Relaxed structures from a DFT study of interstitial H in amorphous In-Si oxide (In:Si = 5:1)

They can include metastable forms and reference structures, such as a clean host or a free molecule. Learned potentials proposed many of the starting structures, and made any amorphous part.

A periodic cell (HIn50O95Si10, charge +1), relaxed in HSE06:
156
Lattice="12.6622 0 0 0 12.6622 0 0 0 12.6622" pbc="T T T"
O 8.101 2.351 0.036
O 7.913 6.174 0.024
Si 11.674 6.553 0.029
O 2.908 7.249 0.009
O 0.441 2.806 0.051
Si 11.48 2.572 0.186
O 0.09 5.362 0.153
O 9.107 8.453 0.273
O 5.169 9.347 0.34
O 1.709 9.876 0.273
O 4.918 12.06 0.346
O 11.089 1 0.363
O 1.211 0.057 0.477
O 11.593 10.632 0.625
O 5.698 2.55 0.729
O 9.053 11.821 0.688
In 6.977 11.298 0.801
In 3.945 3.89 0.875
O 5.527 5.342 0.862
O 3.058 1.949 1.007
In 3.511 10.593 0.989
Si 7.181 2.192 1.387
O 2.357 5.13 1.466
Si 2.667 6.733 1.519
O 10.993 6.769 1.492
In 0.209 9.007 1.513
O 11.174 3.364 1.594
O 6.916 0.64 1.79
In 8.855 7.079 1.781
In 4.692 0.861 1.919
In 0.511 4.257 1.92
In 10.837 12.253 1.858
In 1.517 0.917 2.332
In 5.506 8.433 2.342
O 7.66 3.329 2.424
O 1.455 7.442 2.359
O 6.842 10.113 2.45
O 3.922 6.931 2.586
O 3.109 12.214 2.673
In 6.283 4.959 2.809
O 7.003 6.935 2.788
O 3.804 9.636 2.76
O 4.458 4.118 2.899
O 12.37 0.217 3.107
O 9.459 1.347 3.124
In 9.787 3.401 3.223
O 1.499 2.834 3.296
O 12.012 8.995 3.336
O 9.536 5.426 3.393
O 9.588 11.531 3.387
In 11.392 6.866 3.644
O 12.58 5.225 3.655
O 4.973 1.633 3.783
O 9.491 7.915 3.784
Si 8.961 0.209 4.146
In 10.285 9.771 4.293
In 3.573 3.124 4.407
In 2.785 6.975 4.403
In 6.897 10.568 4.424
In 3.386 10.777 4.377
O 7.422 12.627 4.543
O 5.683 8.822 4.583
O 7.084 4.822 4.732
O 11.071 2.905 4.958
In 0.499 3.77 5.022
In 8.424 6.432 4.95
In 11.813 0.463 5.081
O 2.438 4.923 5.133
O 2.364 8.903 5.215
O 11.647 10.978 5.407
O 5.13 11.372 5.444
In 5.634 0.88 5.55
O 8.6 10.111 5.511
O 9.777 0.356 5.584
O 1.99 11.771 5.59
O 0.818 1.521 5.669
O 4.546 6.748 5.691
O 11.85 7.824 5.661
In 0.493 9.639 5.731
O 3.404 1.456 5.863
Si 5.579 7.97 5.94
O 4.921 3.842 6.02
Si 6.54 4.027 6.047
O 7.141 2.498 6.094
Si 2.082 0.614 6.228
O 10.023 6.031 6.34
O 7.129 7.539 6.315
Si 10.902 7.271 6.885
In 10.658 3.3 6.957
O 12.603 4.186 6.987
In 3.667 5.222 7.001
In 9.376 11.353 6.953
O 7.073 4.953 7.216
O 5.019 8.862 7.205
O 2.265 6.75 7.403
O 9.968 8.513 7.402
O 6.048 0.331 7.525
In 5.517 10.982 7.575
O 1.817 0.569 7.848
O 0.945 9.67 7.785
O 11.664 1.627 7.889
In 2.888 8.63 7.923
In 7.615 1.809 8.027
In 8.011 8.425 7.987
O 7.628 10.474 8.02
O 2.442 3.856 8.114
O 11.845 7.105 8.222
O 11.016 11.061 8.161
O 3.428 10.714 8.338
O 8.871 0.217 8.417
In 0.793 2.499 8.414
In 0.735 5.695 8.375
O 9.325 3.215 8.476
O 4.652 5.257 9.009
In 11.645 9.248 8.995
In 1.528 11.504 9.051
In 10.969 0.194 9.191
O 6.333 2.883 9.229
In 6.86 4.975 9.204
H 3.857 10.542 9.2
In 3.797 3.317 9.637
O 12.348 4.268 9.628
O 8.738 5.705 9.727
O 7.307 8.033 9.822
O 5.565 10.789 9.808
In 7.824 11.518 9.854
O 3.419 8.368 10.014
In 10.29 4.415 10.128
O 0.101 12.57 10.222
O 1.776 2.548 10.275
O 1.576 6.283 10.292
O 0.569 9.852 10.349
O 10.106 9.041 10.362
In 3.745 6.343 10.67
O 9.8 12.014 10.742
O 2.756 12.043 10.81
O 4.367 1.75 10.895
In 4.83 12.379 10.9
O 6.999 0.439 10.984
In 8.965 7.344 11.079
In 5.903 9.01 11.079
O 6.46 4.508 11.24
In 6.379 2.427 11.291
In 1.097 4.387 11.257
In 1.644 8.303 11.306
O 10.58 2.884 11.525
O 3.319 4.398 11.499
O 10.683 6.139 11.498
O 5.613 6.909 11.452
O 7.535 10.368 11.617
In 2.207 1.252 11.795
In 0.397 11.324 11.911
In 9.208 0.808 12.044
In 9.771 10.188 12.112
Si 6.426 5.757 12.273
O 12.483 7.94 12.393

A periodic cell (HIn50O95Si10, charge +1), relaxed in r2SCAN:
156
Lattice="12.6622 0 0 0 12.6622 0 0 0 12.6622" pbc="T T T"
O 8.157 2.374 0.044
O 0.518 2.716 0.049
O 7.93 6.177 0.035
Si 11.677 6.517 0.022
O 0.061 5.287 0.128
O 2.964 7.285 0.051
H 4.163 8.449 0.105
Si 11.549 2.498 0.176
O 4.826 9.18 0.21
O 11.207 0.909 0.32
O 9.171 8.444 0.278
O 1.657 9.817 0.265
O 4.914 12.02 0.391
O 11.59 10.629 0.633
O 1.453 12.527 0.576
O 5.731 2.575 0.742
O 9.076 11.852 0.662
In 7.021 11.394 0.785
In 3.96 3.895 0.873
O 5.525 5.366 0.87
O 3.079 1.955 1.039
In 3.252 10.862 1.067
Si 7.227 2.222 1.388
O 2.346 5.134 1.417
Si 2.636 6.734 1.547
O 11.037 6.775 1.504
In 0.138 8.976 1.502
O 11.216 3.289 1.58
O 6.949 0.67 1.802
In 8.862 7.079 1.793
In 0.518 4.25 1.929
In 10.825 12.253 1.889
In 4.737 0.894 1.964
In 1.513 0.944 2.394
O 7.688 3.36 2.432
O 1.383 7.401 2.354
In 5.424 8.457 2.413
O 6.732 10.135 2.384
O 3.876 6.95 2.626
O 3.718 9.703 2.706
In 6.275 4.981 2.821
O 6.979 6.973 2.794
O 3.145 12.31 2.8
O 4.422 4.182 2.91
O 12.346 0.259 3.142
O 9.465 1.329 3.082
In 9.806 3.393 3.215
O 1.523 2.864 3.304
O 9.545 5.428 3.365
O 12.024 9.03 3.384
O 9.514 11.509 3.368
O 12.567 5.193 3.664
In 11.43 6.876 3.66
O 5.071 1.736 3.795
O 9.503 7.904 3.798
Si 8.921 0.213 4.119
In 10.248 9.777 4.317
In 3.586 3.138 4.425
In 6.852 10.585 4.399
In 3.364 10.755 4.435
In 2.74 6.968 4.467
O 7.375 12.643 4.496
O 5.604 8.85 4.58
O 7.093 4.801 4.727
O 11.049 2.894 4.969
In 0.503 3.759 5.049
In 8.453 6.395 4.962
In 11.766 0.53 5.146
O 2.429 4.924 5.174
O 2.348 8.912 5.218
O 11.582 11.011 5.423
O 5.113 11.391 5.439
O 8.536 10.094 5.508
O 1.876 11.793 5.537
O 9.705 0.373 5.57
In 5.622 0.883 5.568
O 0.823 1.575 5.66
O 4.569 6.723 5.658
O 11.899 7.714 5.675
In 0.457 9.668 5.725
O 3.401 1.421 5.823
Si 5.588 7.956 5.928
O 7.18 2.492 6.096
O 4.938 3.821 6.053
Si 6.561 4.012 6.051
Si 2.058 0.614 6.215
O 7.151 7.523 6.238
O 10.066 5.895 6.354
Si 10.922 7.178 6.891
In 9.311 11.38 6.947
In 10.603 3.41 6.961
O 12.596 4.206 7.006
In 3.7 5.246 7.018
O 7.115 4.951 7.209
O 5.102 8.809 7.237
O 9.961 8.434 7.317
O 2.32 6.803 7.437
O 6.027 0.347 7.549
In 5.361 11.002 7.631
O 1.799 0.604 7.837
O 11.626 1.631 7.811
O 0.836 9.597 7.782
In 7.996 8.455 7.922
In 2.928 8.719 7.938
In 7.594 1.804 8.046
O 7.603 10.492 8.007
O 3.319 10.747 8.026
O 2.444 3.886 8.127
O 10.958 11.045 8.144
O 11.813 7.029 8.263
In 0.77 2.497 8.407
In 0.779 5.703 8.375
O 8.863 0.233 8.457
O 9.301 3.219 8.527
O 4.693 5.259 8.992
In 11.654 9.24 8.959
In 1.652 11.481 9.04
In 10.991 0.182 9.159
O 6.256 2.887 9.228
In 6.882 4.996 9.204
In 3.852 3.259 9.597
O 12.378 4.245 9.643
O 8.764 5.71 9.718
O 7.275 7.984 9.751
O 5.62 10.835 9.787
In 7.811 11.487 9.867
O 3.543 8.377 10.073
In 10.31 4.406 10.151
O 0.137 12.584 10.207
O 1.816 2.516 10.259
O 1.608 6.297 10.312
O 10.079 9.039 10.319
O 0.588 9.856 10.339
In 3.772 6.31 10.628
O 9.822 11.969 10.733
O 4.377 1.71 10.94
In 5.791 8.99 10.893
O 2.743 12.017 10.865
In 4.806 12.328 10.916
O 7.05 0.421 11.067
In 8.95 7.354 11.062
In 1.147 4.357 11.249
In 6.392 2.411 11.302
O 6.491 4.501 11.252
In 1.66 8.311 11.293
O 10.633 2.81 11.515
O 3.361 4.375 11.48
O 10.654 6.108 11.517
O 5.627 6.906 11.458
O 7.448 10.293 11.658
In 2.228 1.248 11.828
In 0.386 11.332 11.897
In 9.268 0.836 11.989
In 9.773 10.189 12.094
Si 6.443 5.757 12.281
O 12.493 7.892 12.358

A periodic cell (HIn50O95Si10, charge +1), relaxed in HSE06:
156
Lattice="12.6622 0 0 0 12.6622 0 0 0 12.6622" pbc="T T T"
O 8.132 2.347 0.049
O 7.935 6.175 0.019
Si 11.666 6.516 0.013
O 2.983 7.288 0.043
O 0.496 2.745 0.069
O 0.059 5.298 0.133
H 4.192 8.438 0.108
Si 11.528 2.541 0.192
O 4.844 9.173 0.219
O 11.175 0.954 0.333
O 9.136 8.46 0.263
O 1.673 9.826 0.287
O 4.915 12.014 0.393
O 1.427 12.567 0.524
O 11.597 10.631 0.597
O 5.722 2.556 0.745
O 9.079 11.853 0.656
O 5.539 5.343 0.848
In 7.028 11.399 0.805
In 3.961 3.902 0.867
O 3.08 1.965 1.024
In 3.289 10.831 1.078
Si 7.212 2.208 1.396
O 2.354 5.142 1.416
Si 2.651 6.74 1.536
O 10.978 6.741 1.469
In 0.147 8.97 1.501
O 11.206 3.317 1.601
O 6.932 0.662 1.823
In 8.83 7.089 1.773
In 10.841 12.245 1.849
In 0.525 4.255 1.924
In 4.722 0.895 1.955
In 1.521 0.958 2.34
O 1.416 7.425 2.332
O 7.675 3.347 2.432
In 5.443 8.474 2.446
O 6.744 10.161 2.408
O 3.893 6.955 2.611
O 6.95 6.972 2.744
O 3.767 9.731 2.736
In 6.277 4.981 2.803
O 3.125 12.304 2.753
O 4.437 4.162 2.898
O 12.41 0.147 3.081
O 9.496 1.329 3.1
In 9.789 3.4 3.228
O 1.493 2.848 3.308
O 11.949 8.921 3.323
O 9.511 5.435 3.361
O 9.602 11.504 3.37
O 12.607 5.226 3.641
In 11.354 6.814 3.618
O 5.023 1.703 3.799
O 9.442 7.884 3.797
Si 9.033 0.203 4.152
In 10.229 9.724 4.292
In 3.566 3.162 4.416
In 2.772 6.943 4.436
In 6.86 10.619 4.415
In 3.326 10.789 4.435
O 5.65 8.861 4.601
O 7.495 12.648 4.59
O 7.068 4.819 4.722
O 10.978 3.095 4.976
In 0.428 3.76 5.036
In 8.439 6.383 4.986
In 11.985 0.157 5.097
O 2.342 8.889 5.14
O 2.42 4.937 5.166
O 11.666 10.79 5.402
O 5.102 11.413 5.412
O 8.555 10.118 5.5
O 1.86 11.879 5.502
O 9.915 0.309 5.551
In 5.632 0.895 5.553
O 0.728 1.554 5.682
O 4.559 6.751 5.678
O 11.847 7.631 5.664
O 3.357 1.507 5.828
In 0.45 9.399 5.759
Si 5.588 7.974 5.947
O 4.914 3.853 6.033
Si 6.532 4.03 6.044
O 7.14 2.507 6.102
Si 2.038 0.679 6.219
O 7.143 7.529 6.27
O 9.986 5.919 6.401
Si 10.877 7.168 6.915
In 10.612 3.352 6.979
O 12.61 4.194 7.02
In 3.681 5.252 7.023
In 9.289 11.393 6.952
O 7.075 4.962 7.204
O 5.092 8.836 7.243
O 9.959 8.448 7.347
O 6.007 0.35 7.524
O 2.323 6.809 7.471
In 5.338 11.019 7.631
O 1.8 0.636 7.839
O 0.841 9.527 7.789
In 7.99 8.477 7.925
O 11.62 1.701 7.98
In 7.58 1.811 8.038
In 2.943 8.708 8.012
O 7.593 10.507 8.009
O 3.299 10.74 8.012
O 10.956 11.057 8.115
O 2.453 3.897 8.153
O 11.803 7.031 8.257
O 8.845 0.242 8.427
In 0.776 2.537 8.435
In 0.766 5.717 8.382
O 9.275 3.242 8.514
O 4.697 5.249 9
In 11.668 9.261 8.962
In 1.68 11.512 9.046
In 10.989 0.163 9.167
O 6.273 2.875 9.236
In 6.899 4.956 9.196
In 3.841 3.283 9.618
O 12.379 4.288 9.661
O 8.747 5.707 9.738
O 7.327 8.061 9.78
O 5.604 10.841 9.788
In 7.788 11.508 9.862
In 10.307 4.413 10.138
O 3.554 8.372 10.092
O 0.134 12.517 10.19
O 1.802 2.539 10.285
O 1.624 6.303 10.317
O 10.131 9.053 10.345
O 0.634 9.835 10.337
In 3.788 6.31 10.624
O 9.787 12 10.721
O 2.771 12.049 10.842
O 4.376 1.727 10.928
In 5.819 9.006 10.912
In 4.825 12.344 10.927
O 7.016 0.432 11.043
In 8.969 7.363 11.055
O 6.494 4.496 11.241
In 6.384 2.416 11.307
In 1.141 4.379 11.258
In 1.663 8.291 11.309
O 5.643 6.908 11.441
O 10.612 2.856 11.537
O 3.355 4.39 11.486
O 10.673 6.128 11.48
O 7.435 10.338 11.665
In 2.241 1.255 11.812
In 0.416 11.305 11.887
In 9.27 0.845 12
In 9.767 10.196 12.088
Si 6.452 5.755 12.264
O 12.499 7.888 12.38

A periodic cell (HIn50O95Si10, charge +1), relaxed in r2SCAN:
156
Lattice="12.6622 0 0 0 12.6622 0 0 0 12.6622" pbc="T T T"
Si 11.623 6.643 0.05
O 8.195 2.331 0.132
O 0.436 2.856 0.111
O 7.928 6.363 0.072
Si 11.455 2.644 0.19
O 12.655 5.411 0.152
O 1.784 9.886 0.232
O 11.099 1.051 0.274
O 8.825 8.789 0.296
O 4.989 12.133 0.31
O 1.425 0.039 0.359
O 5.259 9.403 0.377
O 11.795 10.769 0.742
O 9.088 11.83 0.65
O 5.782 2.584 0.789
O 5.56 5.407 0.842
In 3.985 3.911 0.885
In 7.065 11.13 0.871
O 3.151 1.968 1.015
In 3.55 10.703 0.976
O 2.342 5.138 1.353
Si 7.267 2.156 1.454
Si 2.677 6.733 1.487
O 10.857 6.899 1.475
O 11.158 3.373 1.64
In 0.345 9.111 1.603
O 6.967 0.598 1.831
In 8.761 7.336 1.812
In 0.502 4.28 1.916
In 10.806 12.428 1.875
In 4.771 0.862 1.979
In 1.544 0.969 2.248
O 1.446 7.423 2.325
In 5.433 8.43 2.387
O 7.698 3.325 2.486
O 6.895 10.012 2.549
O 3.902 6.914 2.585
O 3.724 9.664 2.733
O 3.149 12.264 2.672
In 6.306 4.94 2.823
O 4.434 4.202 2.905
O 6.973 6.937 2.875
O 9.443 1.334 3.044
O 12.392 0.302 3.091
O 1.524 2.873 3.264
In 9.784 3.411 3.263
O 12.082 9.036 3.442
O 9.548 11.528 3.355
O 9.593 5.445 3.457
In 11.343 6.86 3.642
O 12.648 5.297 3.662
O 5.098 1.728 3.813
O 9.462 7.957 3.781
Si 8.924 0.218 4.098
In 10.246 9.802 4.318
In 3.582 3.138 4.4
In 2.7 6.942 4.388
In 3.341 10.768 4.423
In 6.799 10.576 4.51
O 5.489 8.879 4.605
O 7.407 12.628 4.582
O 7.127 4.682 4.738
O 11.038 2.933 4.987
In 0.481 3.787 5.041
In 8.419 6.345 4.963
In 11.815 0.531 5.097
O 2.42 4.908 5.163
O 2.292 8.88 5.173
O 1.849 11.864 5.442
O 9.755 0.426 5.51
O 8.532 10.053 5.532
O 11.557 11.03 5.489
O 5.08 11.427 5.481
In 5.621 0.919 5.638
O 0.82 1.633 5.633
O 4.484 6.721 5.649
In 0.386 9.577 5.644
O 11.683 7.762 5.706
O 3.407 1.464 5.802
Si 5.511 7.939 5.908
O 4.93 3.825 6.055
Si 6.558 3.979 6.104
O 7.088 7.5 6.144
Si 2.056 0.663 6.152
O 7.147 2.461 6.299
O 10 5.834 6.411
In 9.198 11.489 6.841
In 10.572 3.415 7.003
O 12.582 4.213 7.021
In 3.661 5.233 7.013
Si 10.792 7.146 6.958
O 7.084 5.028 7.186
O 5.151 8.738 7.299
O 2.251 6.78 7.446
O 9.79 8.311 7.508
O 5.898 0.374 7.66
O 0.698 9.621 7.73
In 5.266 11.035 7.727
O 1.81 0.617 7.772
O 11.641 1.644 7.793
In 7.758 8.465 7.835
O 3.197 10.664 7.766
In 2.919 8.65 7.937
O 7.469 10.549 7.968
O 2.448 3.862 8.15
In 7.492 1.702 8.322
O 11.772 7.019 8.283
O 10.569 10.888 8.298
O 8.935 0.235 8.38
In 0.784 2.481 8.445
In 0.746 5.674 8.416
O 9.283 3.314 8.614
In 1.523 11.416 8.774
O 4.668 5.353 8.975
In 11.6 9.177 8.953
In 10.977 0.167 9.076
O 6.097 3.018 9.243
In 6.848 5.039 9.172
In 3.903 3.23 9.569
O 12.372 4.238 9.682
O 8.673 5.929 9.69
In 8.544 10.802 9.771
O 7.384 8.565 9.873
O 4.973 10.798 9.86
O 0.137 12.484 9.999
In 10.262 4.568 10.144
O 3.472 8.36 10.067
O 1.887 2.459 10.299
O 0.491 9.746 10.338
O 1.585 6.249 10.361
O 10.025 9.22 10.445
H 3.457 11.306 10.42
O 7.417 0.932 10.584
In 3.754 6.304 10.663
O 2.636 11.815 10.653
O 10.039 11.955 10.803
O 4.537 1.544 10.894
In 5.68 12.386 10.915
In 5.587 9.091 10.974
In 8.852 7.509 11.095
In 1.134 4.318 11.309
O 6.678 4.608 11.266
O 5.687 6.948 11.337
In 1.627 8.281 11.326
In 6.427 2.597 11.383
O 7.181 10.89 11.426
O 3.446 4.322 11.466
O 10.633 6.345 11.465
O 10.569 3.05 11.556
In 2.598 1.145 11.741
In 0.521 11.353 11.773
In 9.199 0.811 11.897
Si 6.473 5.863 12.275
In 10.111 10.232 12.314
O 12.456 8.037 12.488
O 2.977 7.273 12.657

A periodic cell (HIn50O95Si10, charge +1), relaxed in HSE06:
156
Lattice="12.6622 0 0 0 12.6622 0 0 0 12.6622" pbc="T T T"
Si 11.617 6.622 0.046
O 8.17 2.303 0.136
O 0.409 2.868 0.118
O 0.001 5.405 0.15
O 7.933 6.34 0.057
Si 11.426 2.677 0.194
O 1.401 0.066 0.289
O 11.051 1.084 0.253
O 8.869 8.742 0.302
O 1.792 9.879 0.261
O 4.979 12.124 0.321
O 5.236 9.387 0.388
O 9.088 11.821 0.643
O 11.795 10.764 0.701
O 5.77 2.557 0.781
O 5.576 5.366 0.82
In 3.984 3.91 0.877
In 7.056 11.183 0.894
O 3.148 1.971 0.985
In 3.564 10.672 0.998
O 2.351 5.134 1.371
Si 7.248 2.145 1.46
Si 2.695 6.728 1.489
O 10.831 6.833 1.456
In 0.337 9.089 1.601
O 11.148 3.376 1.657
In 8.76 7.276 1.812
In 10.815 12.435 1.828
O 6.947 0.595 1.861
In 0.504 4.272 1.913
In 4.748 0.864 1.969
In 1.555 0.985 2.175
O 1.488 7.435 2.33
In 5.456 8.456 2.407
O 7.68 3.309 2.491
O 3.931 6.919 2.57
O 6.881 10.072 2.555
O 3.126 12.263 2.633
In 6.309 4.95 2.809
O 6.946 6.947 2.818
O 3.775 9.696 2.775
O 4.454 4.176 2.888
O 12.463 0.192 2.995
O 9.493 1.327 3.064
O 1.501 2.854 3.264
In 9.765 3.422 3.271
O 9.518 5.46 3.414
O 12.015 8.918 3.377
O 9.645 11.515 3.35
O 12.628 5.284 3.634
In 11.3 6.813 3.605
O 5.037 1.696 3.815
O 9.425 7.93 3.799
Si 9.072 0.203 4.142
In 10.239 9.749 4.304
In 3.55 3.178 4.386
In 2.744 6.945 4.36
In 3.309 10.82 4.418
In 6.824 10.621 4.511
O 5.564 8.893 4.625
O 7.096 4.716 4.734
O 7.568 12.638 4.702
In 12.085 0.12 5.01
O 10.935 3.168 5.02
In 0.394 3.79 5.038
In 8.419 6.336 4.994
O 2.4 4.947 5.148
O 2.299 8.881 5.107
O 5.079 11.461 5.437
O 1.814 11.975 5.404
O 10.022 0.337 5.483
O 8.551 10.085 5.533
O 11.668 10.798 5.454
In 5.619 0.938 5.619
O 0.708 1.626 5.646
O 4.481 6.768 5.676
O 11.688 7.665 5.708
In 0.4 9.32 5.711
O 3.359 1.563 5.812
Si 5.53 7.966 5.929
O 4.895 3.876 6.026
Si 6.518 4.006 6.09
Si 2.023 0.758 6.158
O 7.094 7.501 6.193
O 7.084 2.482 6.29
O 9.935 5.871 6.456
In 9.152 11.536 6.847
In 10.571 3.386 7.04
O 12.599 4.226 7.041
In 3.638 5.258 7.013
Si 10.773 7.145 6.984
O 7.048 5.029 7.182
O 5.16 8.778 7.309
O 2.257 6.819 7.485
O 9.812 8.348 7.512
O 5.881 0.372 7.622
O 3.199 10.662 7.747
In 5.262 11.05 7.724
O 1.794 0.661 7.771
In 7.788 8.488 7.845
O 0.713 9.611 7.762
O 11.629 1.748 7.992
In 2.974 8.654 8.021
O 7.478 10.569 7.993
O 2.466 3.884 8.168
O 8.948 0.341 8.288
In 7.449 1.713 8.305
O 11.767 7.044 8.294
O 10.555 10.916 8.267
In 0.737 5.71 8.428
In 0.785 2.55 8.473
O 9.252 3.385 8.621
In 1.531 11.442 8.731
O 4.675 5.358 8.979
In 11.598 9.222 8.964
In 10.953 0.165 9.079
O 6.085 3.014 9.244
In 6.869 5.022 9.162
In 3.905 3.259 9.577
O 12.38 4.297 9.702
O 8.658 5.954 9.701
In 8.505 10.741 9.814
O 7.401 8.601 9.885
O 4.993 10.797 9.857
O 0.106 12.372 9.969
In 10.258 4.587 10.137
O 3.5 8.359 10.102
O 1.884 2.482 10.31
O 1.613 6.251 10.367
O 0.488 9.678 10.371
H 3.455 11.304 10.392
O 10.024 9.235 10.453
O 7.383 0.918 10.587
O 2.637 11.813 10.606
In 3.773 6.298 10.667
O 9.966 11.962 10.768
O 4.531 1.54 10.882
In 5.661 12.378 10.934
In 5.59 9.091 10.999
In 8.862 7.506 11.107
O 6.677 4.593 11.248
In 1.128 4.328 11.314
O 5.7 6.944 11.341
In 6.418 2.589 11.381
O 10.648 6.353 11.446
In 1.621 8.244 11.35
O 3.449 4.326 11.469
O 7.157 10.888 11.468
O 10.549 3.116 11.578
In 2.601 1.143 11.705
In 0.551 11.31 11.753
In 9.165 0.796 11.894
Si 6.482 5.845 12.259
In 10.103 10.217 12.327
O 12.458 8.011 12.518
O 2.982 7.253 12.655

A periodic cell (HIn50O95Si10, charge -1), relaxed in r2SCAN:
156
Lattice="12.6622 0 0 0 12.6622 0 0 0 12.6622" pbc="T T T"
Si 11.645 6.56 0.039
O 2.99 7.391 0.012
O 0.459 2.849 0.104
O 7.95 6.177 0.075
O 8.868 8.585 0.146
O 8.084 2.244 0.219
Si 11.502 2.599 0.246
O 0.078 5.396 0.186
O 1.725 9.863 0.179
O 4.947 11.938 0.335
O 11.139 1.02 0.364
O 1.181 0.112 0.486
In 3.776 10.153 0.548
O 5.688 9.12 0.625
O 11.603 10.667 0.563
O 9.042 11.88 0.619
O 5.677 2.486 0.841
In 3.962 3.879 0.942
O 5.567 5.335 0.942
In 7.006 11.204 0.935
O 3.059 1.961 1.089
O 2.385 5.212 1.392
Si 7.152 2.09 1.528
Si 2.671 6.817 1.511
O 10.884 6.831 1.456
In 0.22 9.117 1.488
O 11.191 3.392 1.649
In 8.774 7.25 1.753
In 10.795 12.258 1.827
O 6.856 0.531 1.922
In 0.551 4.319 1.941
In 4.633 0.707 1.96
O 1.392 7.498 2.255
In 1.443 0.961 2.355
O 7.611 3.264 2.559
In 5.57 8.413 2.574
O 3.944 9.84 2.6
O 7.099 10.024 2.632
O 3.859 7.023 2.651
In 6.278 4.894 2.906
O 4.365 4.261 2.982
O 7.048 6.872 2.954
O 3.03 12.452 2.984
O 12.295 0.241 3.119
O 9.413 1.347 3.057
In 9.756 3.4 3.238
O 1.477 2.901 3.285
O 12.023 9.049 3.345
O 9.596 5.431 3.439
O 9.529 11.533 3.37
In 11.37 6.88 3.613
O 0.04 5.344 3.686
O 9.475 7.954 3.735
O 5.097 1.742 3.752
Si 8.949 0.232 4.119
In 10.236 9.796 4.289
In 3.34 10.817 4.303
In 3.577 3.083 4.423
In 2.73 6.889 4.486
In 6.84 10.617 4.541
O 7.434 12.655 4.615
O 5.564 8.872 4.671
O 7.111 4.792 4.815
O 11.069 2.921 4.932
In 8.411 6.441 4.922
In 0.491 3.779 5.031
In 11.82 0.492 5.133
O 2.352 8.902 5.138
O 2.443 4.855 5.195
O 11.596 11 5.385
O 5.072 11.438 5.444
O 9.779 0.401 5.534
In 5.678 0.974 5.56
O 0.867 1.552 5.596
O 11.786 7.787 5.644
In 0.45 9.642 5.631
O 8.555 10.043 5.586
O 1.914 11.747 5.61
O 4.562 6.696 5.685
O 3.43 1.419 5.831
Si 5.548 7.945 5.991
O 4.943 3.804 6.08
Si 2.085 0.607 6.196
O 7.228 2.545 6.227
Si 6.562 4.038 6.153
O 9.999 5.944 6.347
O 7.123 7.545 6.28
In 10.601 3.331 6.928
Si 10.874 7.197 6.889
In 9.289 11.419 6.9
O 12.572 4.187 6.991
In 3.681 5.214 7.049
O 7.027 5.02 7.311
O 2.223 6.762 7.291
O 5.03 8.801 7.277
O 9.935 8.431 7.419
O 6.018 0.42 7.535
In 5.298 11.104 7.597
O 11.66 1.589 7.722
O 0.833 9.637 7.701
O 1.827 0.617 7.818
In 2.84 8.698 7.804
In 7.945 8.548 7.924
O 7.405 10.549 8.059
O 10.931 11.027 8.078
In 7.538 1.883 8.246
O 2.416 3.878 8.168
O 11.827 7.021 8.218
O 3.374 10.703 8.232
O 8.89 0.257 8.267
In 0.762 5.649 8.368
In 0.763 2.454 8.456
O 9.339 3.196 8.52
In 11.624 9.248 8.902
O 4.596 5.377 9.036
In 1.565 11.479 8.968
In 10.943 0.175 9.081
O 6.007 2.999 9.234
In 6.741 5.071 9.304
In 3.848 3.244 9.643
O 12.341 4.169 9.633
O 8.702 5.647 9.768
O 7.36 7.988 9.784
In 7.702 11.801 9.787
O 3.125 8.235 9.88
In 10.277 4.371 10.115
O 0.078 12.602 10.087
O 1.815 2.505 10.307
O 1.502 6.198 10.349
O 10.146 9.004 10.343
O 0.499 9.871 10.293
O 7.71 1.163 10.451
H 3.855 9.281 10.47
In 4.706 12.038 10.581
In 3.7 6.343 10.72
O 9.809 12.003 10.664
O 2.604 12.021 10.814
O 4.37 1.59 10.964
In 9.039 7.313 11.012
O 4.453 9.878 11.085
In 1.482 8.264 11.249
In 1.1 4.32 11.283
O 6.573 4.409 11.349
In 6.285 8.85 11.341
In 6.304 2.349 11.385
O 5.666 6.785 11.425
O 3.374 4.362 11.53
O 10.705 6.11 11.476
O 7.453 10.612 11.514
O 10.569 2.921 11.6
In 0.474 11.396 11.828
In 9.304 0.936 11.922
In 2.361 1.226 11.851
In 9.77 10.277 11.993
Si 6.476 5.685 12.337
O 12.401 7.972 12.397
